Relaxed structures from a DFT study of Ni on Ru's site at the top of the slip by [001] on (110) in RuAl (Pm-3m)

They can include metastable forms and reference structures, such as a clean host or a free molecule. Learned potentials proposed many of the starting structures, and made any amorphous part.

A guest at one site (Al60NiRu59, net moment 3.1 μB), relaxed in r2SCAN with the slip held:
120
Lattice="0 8.4377 0 -8.9495 0 0 -1.4916 0 21.4073" pbc="T T T"
Al -7.46 0 1.021
Al -4.474 0 1.017
Al -1.491 0 1.021
Ru -8.95 2.109 1.043
Ru -5.968 2.109 1.041
Ru -2.981 2.109 1.04
Al -7.46 4.219 1.021
Al -4.474 4.219 1.017
Al -1.491 4.219 1.021
Ru -8.949 6.328 1.045
Ru -5.966 6.328 1.046
Ru -2.982 6.328 1.045
Ru -5.964 -0.001 3.124
Ru -2.985 0 3.124
Ru -8.949 4.221 3.13
Ru -5.964 4.22 3.124
Ru -2.985 4.219 3.124
Ru -8.949 8.436 3.13
Al -7.461 2.109 3.163
Al -4.475 2.109 3.154
Al -1.489 2.109 3.164
Al -7.46 6.328 3.167
Al -4.474 6.328 3.165
Al -1.49 6.328 3.168
Al -7.453 0.001 5.23
Al -1.496 0.001 5.229
Al -7.453 4.218 5.23
Al -4.475 4.222 5.237
Al -1.496 4.218 5.229
Al -4.475 8.435 5.237
Ru -8.949 2.109 5.283
Ru -5.959 2.109 5.264
Ru -2.991 2.109 5.266
Ru -8.95 6.328 5.28
Ru -5.966 6.328 5.275
Ru -2.983 6.328 5.276
Ru -8.949 0.013 7.348
Ru -8.949 4.206 7.348
Ru -5.973 4.221 7.347
Ru -2.976 4.221 7.346
Ru -5.973 8.435 7.347
Ru -2.976 8.436 7.346
Al -7.431 2.109 7.381
Al -4.475 2.109 7.394
Al -1.519 2.109 7.38
Al -7.46 6.328 7.404
Al -4.476 6.328 7.399
Al -1.49 6.328 7.404
Al -7.463 0.01 9.323
Al -1.487 0.009 9.321
Al -7.463 4.209 9.323
Al -4.473 4.222 9.306
Al -1.487 4.209 9.321
Al -4.473 8.435 9.306
Ni -8.949 2.109 9.469
Ru -5.975 2.109 9.613
Ru -2.974 2.109 9.61
Ru -8.951 6.328 9.629
Ru -5.973 6.328 9.631
Ru -2.977 6.328 9.631
Ru -4.475 0.001 11.745
Ru -4.475 4.218 11.745
Ru -7.422 4.242 11.765
Ru -1.525 4.241 11.761
Ru -7.422 8.415 11.765
Ru -1.525 8.416 11.761
Al -8.95 2.109 11.924
Al -5.961 2.109 12.046
Al -2.991 2.109 12.044
Al -8.95 6.328 12.07
Al -5.954 6.328 12.076
Al -2.996 6.328 12.075
Al -8.949 0.001 13.944
Al -8.949 4.218 13.944
Al -5.966 0.005 13.979
Al -2.982 0.005 13.977
Ru -7.476 2.109 13.984
Ru -4.475 2.109 14.018
Ru -1.476 2.109 13.984
Al -5.966 4.214 13.979
Al -2.982 4.214 13.977
Ru -7.458 6.328 14.039
Ru -4.475 6.328 14.045
Ru -1.493 6.328 14.039
Ru -7.464 0.002 16.088
Ru -4.475 0.004 16.094
Ru -1.485 0.001 16.087
Al -8.951 2.109 16.114
Al -5.978 2.109 16.116
Al -2.972 2.109 16.116
Ru -7.464 4.216 16.088
Ru -4.475 4.215 16.094
Ru -1.485 4.218 16.087
Al -8.949 6.328 16.142
Al -5.969 6.328 16.146
Al -2.982 6.328 16.146
Al -8.95 0 18.203
Al -5.969 0.001 18.201
Al -2.98 0.001 18.2
Ru -7.46 2.109 18.232
Ru -4.475 2.109 18.229
Ru -1.49 2.109 18.231
Al -8.95 4.219 18.203
Al -5.969 4.218 18.201
Al -2.98 4.218 18.2
Ru -7.458 6.328 18.244
Ru -4.475 6.328 18.245
Ru -1.491 6.328 18.242
Ru -7.459 0.001 20.321
Ru -4.474 0.001 20.319
Ru -1.492 0 20.321
Al -8.951 2.109 20.342
Al -5.966 2.109 20.339
Al -2.982 2.109 20.338
Ru -7.459 4.218 20.321
Ru -4.474 4.218 20.319
Ru -1.492 4.218 20.321
Al -8.95 6.328 20.347
Al -5.966 6.328 20.349
Al -2.982 6.328 20.347

A guest at one site (Al60NiRu59, net moment 4.8 μB), relaxed in r2SCAN with the slip held:
120
Lattice="0 8.4377 0 -8.9495 0 0 -1.4916 0 21.4073" pbc="T T T"
Al -7.463 0 1.019
Al -4.475 0 1.012
Al -1.487 0 1.019
Ru -8.949 2.111 1.044
Ru -5.967 2.11 1.047
Ru -2.982 2.11 1.046
Al -7.464 4.219 1.028
Al -4.475 4.219 1.022
Al -1.485 4.219 1.029
Ru -8.949 6.326 1.044
Ru -5.967 6.328 1.047
Ru -2.982 6.328 1.046
Ru -8.95 0 3.129
Ru -5.962 0 3.115
Ru -2.988 0 3.115
Ru -8.95 4.219 3.142
Ru -5.966 4.219 3.126
Ru -2.983 4.219 3.126
Al -7.463 2.111 3.168
Al -4.474 2.112 3.168
Al -1.487 2.111 3.168
Al -7.463 6.327 3.168
Al -4.474 6.325 3.168
Al -1.487 6.327 3.168
Al -7.45 0 5.21
Al -4.475 0 5.223
Al -1.5 0 5.209
Al -7.466 4.219 5.236
Al -4.475 4.219 5.228
Al -1.484 4.219 5.237
Ru -8.949 2.079 5.3
Ru -5.971 2.107 5.276
Ru -2.979 2.107 5.276
Ru -5.971 6.33 5.276
Ru -2.979 6.331 5.276
Ru -8.949 6.359 5.3
Ni -8.948 0 7.318
Ru -6.001 0 7.331
Ru -2.947 0 7.332
Ru -5.962 4.219 7.341
Ru -2.987 4.219 7.341
Al -7.457 2.121 7.393
Al -4.476 2.105 7.388
Al -1.493 2.122 7.392
Ru -8.949 4.219 7.355
Al -7.457 6.317 7.393
Al -4.476 6.333 7.388
Al -1.493 6.316 7.392
Al -7.474 0 9.286
Al -4.474 0 9.291
Al -1.473 0 9.287
Al -7.453 4.219 9.315
Al -4.474 4.219 9.308
Al -1.496 4.219 9.315
Ru -8.951 2.083 9.597
Ru -5.971 2.101 9.604
Ru -2.979 2.1 9.603
Ru -5.971 6.337 9.604
Ru -2.979 6.337 9.603
Ru -8.951 6.354 9.597
Ru -7.462 0 11.731
Ru -4.473 0 11.738
Ru -1.491 0 11.732
Ru -4.474 4.219 11.746
Ru -7.459 4.219 11.758
Ru -1.485 4.219 11.757
Al -8.95 2.11 12.047
Al -5.967 2.109 12.049
Al -2.983 2.11 12.05
Al -8.95 6.328 12.047
Al -5.967 6.329 12.049
Al -2.983 6.327 12.05
Al -8.949 0 13.966
Al -5.967 0 13.965
Al -2.982 0 13.967
Ru -7.459 2.109 14.019
Ru -4.475 2.109 14.019
Ru -1.492 2.109 14.02
Al -8.949 4.219 13.98
Al -5.965 4.219 13.975
Al -2.983 4.219 13.975
Ru -7.459 6.329 14.019
Ru -4.475 6.329 14.019
Ru -1.492 6.329 14.02
Ru -7.458 0 16.088
Ru -4.477 0 16.088
Ru -1.491 0 16.089
Al -8.949 2.11 16.133
Al -5.966 2.109 16.133
Al -2.984 2.109 16.133
Ru -7.456 4.219 16.094
Ru -4.475 4.219 16.094
Ru -1.493 4.219 16.095
Al -8.949 6.327 16.133
Al -5.966 6.328 16.133
Al -2.984 6.329 16.133
Al -8.948 0 18.198
Al -5.967 0 18.201
Al -2.985 0 18.198
Ru -7.458 2.11 18.241
Ru -4.475 2.109 18.241
Ru -1.492 2.109 18.24
Al -8.949 4.219 18.202
Al -5.966 4.219 18.206
Al -2.984 4.219 18.203
Ru -7.458 6.328 18.241
Ru -4.475 6.328 18.241
Ru -1.492 6.328 18.24
Ru -7.46 0 20.32
Ru -4.473 0 20.32
Ru -1.492 0 20.317
Al -8.95 2.11 20.347
Al -5.966 2.11 20.347
Al -2.982 2.11 20.347
Ru -7.459 4.219 20.325
Ru -4.473 4.219 20.326
Ru -1.491 4.219 20.321
Al -8.95 6.328 20.347
Al -5.966 6.328 20.347
Al -2.982 6.328 20.347

A guest at one site (Al60NiRu59, net moment 5 μB), relaxed in r2SCAN with the slip held:
120
Lattice="0 8.4377 0 -8.9495 0 0 -1.4916 0 21.4073" pbc="T T T"
Ru -8.949 2.109 1.048
Ru -5.963 2.109 1.041
Ru -2.986 2.109 1.041
Al -7.465 4.22 1.027
Al -4.475 4.221 1.025
Al -1.485 4.22 1.027
Ru -8.949 6.328 1.048
Ru -5.967 6.328 1.041
Ru -2.983 6.328 1.041
Al -7.465 8.437 1.027
Al -4.475 8.436 1.025
Al -1.485 8.437 1.027
Ru -5.971 0.002 3.125
Ru -2.978 0.002 3.125
Ru -5.971 4.217 3.125
Ru -2.978 4.217 3.125
Ru -8.95 0.024 3.153
Al -7.454 2.109 3.156
Al -4.475 2.109 3.171
Al -1.495 2.109 3.156
Ru -8.95 4.195 3.153
Al -7.465 6.328 3.16
Al -4.475 6.328 3.154
Al -1.486 6.328 3.16
Al -4.474 0.013 5.224
Al -7.454 4.228 5.227
Al -4.474 4.206 5.224
Al -1.496 4.228 5.227
Al -7.454 8.428 5.227
Al -1.496 8.428 5.227
Ni -8.949 2.109 5.272
Ru -6.003 2.109 5.27
Ru -2.947 2.109 5.27
Ru -8.95 6.328 5.268
Ru -5.957 6.328 5.265
Ru -2.993 6.328 5.266
Ru -8.949 0.038 7.313
Ru -5.969 0 7.334
Ru -2.979 0 7.334
Ru -8.949 4.18 7.313
Ru -5.969 4.218 7.334
Ru -2.979 4.219 7.334
Al -7.449 2.109 7.395
Al -4.475 2.109 7.378
Al -1.502 2.109 7.395
Al -7.466 6.328 7.376
Al -4.476 6.328 7.388
Al -1.484 6.328 7.376
Al -7.459 0.001 9.297
Al -1.49 0.001 9.297
Al -7.459 4.218 9.297
Al -4.475 4.222 9.301
Al -1.49 4.218 9.297
Al -4.475 8.434 9.301
Ru -8.95 2.109 9.604
Ru -5.959 2.109 9.613
Ru -2.99 2.109 9.614
Ru -8.951 6.328 9.598
Ru -5.969 6.328 9.61
Ru -2.981 6.328 9.61
Ru -4.474 0.001 11.746
Ru -1.491 -0.001 11.742
Ru -7.458 4.22 11.742
Ru -4.474 4.218 11.746
Ru -1.491 4.22 11.742
Ru -7.458 8.437 11.742
Al -8.95 2.109 12.051
Al -5.967 2.109 12.055
Al -2.983 2.109 12.056
Al -8.95 6.328 12.05
Al -5.966 6.328 12.054
Al -2.985 6.328 12.054
Al -8.948 0 13.972
Al -5.966 0 13.973
Al -2.982 0 13.973
Ru -7.459 2.109 14.022
Ru -4.476 2.109 14.024
Ru -1.492 2.109 14.023
Al -8.948 4.219 13.972
Al -5.966 4.219 13.973
Al -2.982 4.219 13.973
Ru -7.459 6.328 14.021
Ru -4.476 6.328 14.023
Ru -1.492 6.328 14.022
Ru -7.458 0 16.093
Ru -4.475 0 16.094
Ru -1.491 0 16.094
Al -8.948 2.109 16.135
Al -5.967 2.109 16.137
Al -2.984 2.109 16.135
Ru -7.458 4.219 16.093
Ru -4.475 4.219 16.094
Ru -1.491 4.219 16.094
Al -8.948 6.328 16.135
Al -5.967 6.328 16.137
Al -2.984 6.328 16.135
Al -8.949 0 18.204
Al -5.966 0 18.205
Al -2.984 0 18.204
Ru -7.459 2.109 18.243
Ru -4.473 2.109 18.243
Ru -1.491 2.109 18.241
Al -8.949 4.219 18.204
Al -5.966 4.219 18.205
Al -2.984 4.219 18.204
Ru -7.459 6.328 18.244
Ru -4.474 6.328 18.244
Ru -1.492 6.328 18.24
Ru -7.459 0 20.326
Ru -4.474 0 20.326
Al -8.953 2.109 20.349
Al -5.966 2.109 20.343
Al -2.979 2.109 20.349
Ru -7.459 4.219 20.326
Ru -4.474 4.219 20.326
Ru -1.492 4.22 20.322
Al -8.953 6.328 20.349
Al -5.966 6.328 20.346
Al -2.979 6.328 20.349
Ru -1.492 8.436 20.322

A guest at one site (Al60NiRu59, net moment 4.8 μB), relaxed in r2SCAN with the slip held:
120
Lattice="0 8.4377 0 -8.9495 0 0 -1.4916 0 21.4073" pbc="T T T"
Al -7.459 0 1.02
Al -4.475 0 1.03
Al -1.491 0 1.019
Ru -5.971 2.109 1.045
Ru -2.977 2.109 1.045
Al -7.466 4.219 1.021
Al -4.475 4.219 1.012
Al -1.484 4.219 1.022
Ru -5.971 6.329 1.045
Ru -2.977 6.329 1.045
Ru -8.949 2.085 1.064
Ru -8.949 6.352 1.064
Ni -8.95 0 3.128
Ru -6.001 0 3.122
Ru -2.948 0 3.123
Ru -8.949 4.219 3.126
Ru -5.957 4.219 3.12
Ru -2.993 4.219 3.12
Al -7.459 2.114 3.157
Al -4.475 2.096 3.158
Al -1.491 2.115 3.157
Al -7.459 6.323 3.157
Al -4.475 6.342 3.158
Al -1.491 6.322 3.157
Al -7.455 0 5.229
Al -4.475 0 5.216
Al -1.493 0 5.23
Ru -8.949 2.087 5.242
Al -7.461 4.219 5.224
Al -4.475 4.219 5.23
Al -1.488 4.219 5.224
Ru -8.949 6.351 5.242
Ru -5.971 2.108 5.261
Ru -2.979 2.108 5.262
Ru -5.971 6.33 5.261
Ru -2.979 6.33 5.262
Ru -8.948 0 7.332
Ru -5.963 0 7.335
Ru -2.985 0 7.336
Ru -8.949 4.219 7.33
Ru -5.966 4.219 7.336
Ru -2.983 4.219 7.336
Al -7.462 2.11 7.377
Al -4.476 2.111 7.38
Al -1.489 2.11 7.377
Al -7.462 6.328 7.377
Al -4.476 6.327 7.38
Al -1.489 6.328 7.377
Al -7.459 0 9.3
Al -4.474 0 9.305
Al -1.49 0 9.3
Al -7.458 4.219 9.3
Al -4.474 4.219 9.303
Al -1.49 4.219 9.3
Ru -8.95 2.111 9.608
Ru -5.968 2.109 9.611
Ru -2.982 2.109 9.612
Ru -8.95 6.327 9.608
Ru -5.968 6.329 9.611
Ru -2.982 6.328 9.612
Ru -7.455 0 11.745
Ru -4.475 0 11.749
Ru -1.491 0 11.745
Ru -7.456 4.219 11.744
Ru -4.475 4.219 11.748
Ru -1.493 4.219 11.744
Al -8.95 2.11 12.055
Al -5.967 2.109 12.055
Al -2.984 2.109 12.056
Al -8.95 6.328 12.055
Al -5.967 6.328 12.055
Al -2.984 6.328 12.056
Al -8.948 0 13.972
Al -5.966 0 13.977
Al -2.983 0 13.974
Ru -7.459 2.11 14.024
Ru -4.476 2.109 14.025
Ru -1.492 2.11 14.026
Al -8.948 4.219 13.971
Al -5.965 4.219 13.975
Al -2.984 4.219 13.973
Ru -7.459 6.328 14.024
Ru -4.476 6.328 14.025
Ru -1.492 6.328 14.026
Ru -7.46 0 16.096
Ru -4.473 0 16.097
Ru -1.491 0 16.095
Al -8.949 2.11 16.138
Al -5.966 2.109 16.138
Al -2.984 2.11 16.138
Ru -7.458 4.219 16.095
Ru -4.474 4.219 16.096
Ru -1.492 4.219 16.091
Al -8.949 6.328 16.138
Al -5.966 6.329 16.138
Al -2.984 6.328 16.138
Al -8.951 0 18.208
Al -5.966 0 18.203
Al -2.981 0 18.208
Ru -7.458 2.11 18.246
Ru -4.475 2.11 18.247
Ru -1.492 2.11 18.243
Al -8.954 4.219 18.205
Al -5.966 4.219 18.204
Al -2.979 4.219 18.205
Ru -7.458 6.328 18.246
Ru -4.475 6.328 18.247
Ru -1.492 6.327 18.243
Ru -7.455 0 20.323
Ru -4.478 0 20.324
Ru -1.492 0 20.329
Ru -7.46 4.219 20.32
Ru -4.474 4.219 20.32
Ru -1.491 4.219 20.326
Al -8.955 2.109 20.352
Al -5.966 2.111 20.353
Al -2.977 2.11 20.352
Al -8.955 6.328 20.352
Al -5.966 6.326 20.353
Al -2.977 6.328 20.352

A guest at one site (Al60NiRu59, net moment 4.7 μB), relaxed in r2SCAN with the slip held:
120
Lattice="0 8.4377 0 -8.9495 0 0 -1.4916 0 21.4073" pbc="T T T"
Al -4.475 0.011 1.017
Ni -8.95 2.109 1.037
Ru -5.999 2.109 1.04
Ru -2.949 2.109 1.041
Al -7.46 4.224 1.019
Al -4.475 4.207 1.017
Al -1.49 4.224 1.019
Ru -8.949 6.328 1.038
Ru -5.959 6.328 1.042
Ru -2.99 6.328 1.041
Al -7.46 8.433 1.019
Al -1.49 8.432 1.019
Ru -8.95 0.025 3.1
Ru -5.971 0.001 3.116
Ru -2.978 0.001 3.116
Al -4.475 2.109 3.149
Ru -8.95 4.194 3.1
Ru -5.971 4.218 3.116
Ru -2.978 4.217 3.116
Al -7.458 2.109 3.159
Al -1.492 2.109 3.16
Al -7.466 6.328 3.155
Al -4.474 6.328 3.163
Al -1.484 6.328 3.156
Al -7.463 -0.001 5.219
Al -7.463 4.22 5.219
Al -4.475 4.221 5.218
Al -1.486 4.22 5.219
Al -4.475 8.436 5.218
Al -1.486 8.437 5.219
Ru -8.949 2.109 5.259
Ru -5.964 2.109 5.266
Ru -2.987 2.109 5.268
Ru -8.949 6.328 5.259
Ru -5.967 6.328 5.267
Ru -2.983 6.328 5.268
Ru -5.966 0 7.332
Ru -2.982 0 7.332
Ru -8.949 4.22 7.335
Ru -5.966 4.218 7.332
Ru -2.982 4.219 7.332
Ru -8.949 8.437 7.335
Al -7.462 2.109 7.383
Al -4.476 2.109 7.389
Al -1.489 2.109 7.382
Al -7.463 6.328 7.382
Al -4.476 6.328 7.387
Al -1.488 6.328 7.382
Al -7.458 0 9.303
Al -4.474 0 9.302
Al -1.491 0 9.302
Al -7.458 4.219 9.303
Al -4.474 4.219 9.302
Al -1.491 4.219 9.302
Ru -8.951 2.109 9.612
Ru -5.968 2.109 9.613
Ru -2.983 2.109 9.612
Ru -8.95 6.328 9.614
Ru -5.969 6.328 9.613
Ru -2.982 6.328 9.613
Ru -7.457 0 11.748
Ru -4.475 0 11.747
Ru -1.491 -0.001 11.747
Ru -7.457 4.219 11.748
Ru -4.475 4.219 11.747
Ru -1.491 4.219 11.747
Al -8.951 2.109 12.056
Al -5.967 2.109 12.057
Al -2.983 2.109 12.056
Al -8.95 6.328 12.058
Al -5.967 6.328 12.058
Al -2.984 6.328 12.057
Al -8.949 0 13.976
Al -5.965 0 13.977
Al -2.983 0 13.976
Ru -7.46 2.109 14.026
Ru -4.475 2.109 14.025
Ru -1.492 2.109 14.027
Al -8.949 4.219 13.976
Al -5.965 4.219 13.977
Al -2.983 4.219 13.976
Ru -7.459 6.328 14.028
Ru -4.475 6.328 14.027
Ru -1.492 6.328 14.026
Ru -7.458 0 16.098
Ru -4.474 0 16.099
Al -8.952 2.109 16.14
Al -5.966 2.109 16.135
Al -2.982 2.109 16.14
Ru -7.458 4.219 16.098
Ru -4.474 4.219 16.099
Ru -1.492 4.22 16.095
Al -8.953 6.328 16.141
Al -5.966 6.328 16.138
Al -2.98 6.328 16.141
Ru -1.492 8.437 16.095
Ru -7.455 2.109 18.242
Ru -4.478 2.109 18.242
Ru -1.492 2.109 18.247
Al -8.955 4.22 18.21
Al -5.966 4.22 18.21
Al -2.978 4.22 18.21
Ru -7.457 6.328 18.242
Ru -4.475 6.328 18.242
Ru -1.491 6.328 18.246
Al -8.955 8.437 18.21
Al -5.966 8.436 18.21
Al -2.978 8.437 18.21
Ru -7.464 0.002 20.325
Ru -4.47 0.001 20.326
Ru -1.492 0.021 20.345
Al -8.95 2.109 20.343
Al -2.983 2.109 20.342
Ru -7.464 4.217 20.325
Ru -4.47 4.217 20.326
Ru -1.492 4.198 20.345
Al -8.955 6.328 20.346
Al -5.966 6.328 20.342
Al -2.977 6.328 20.346
Al -5.966 2.109 20.354
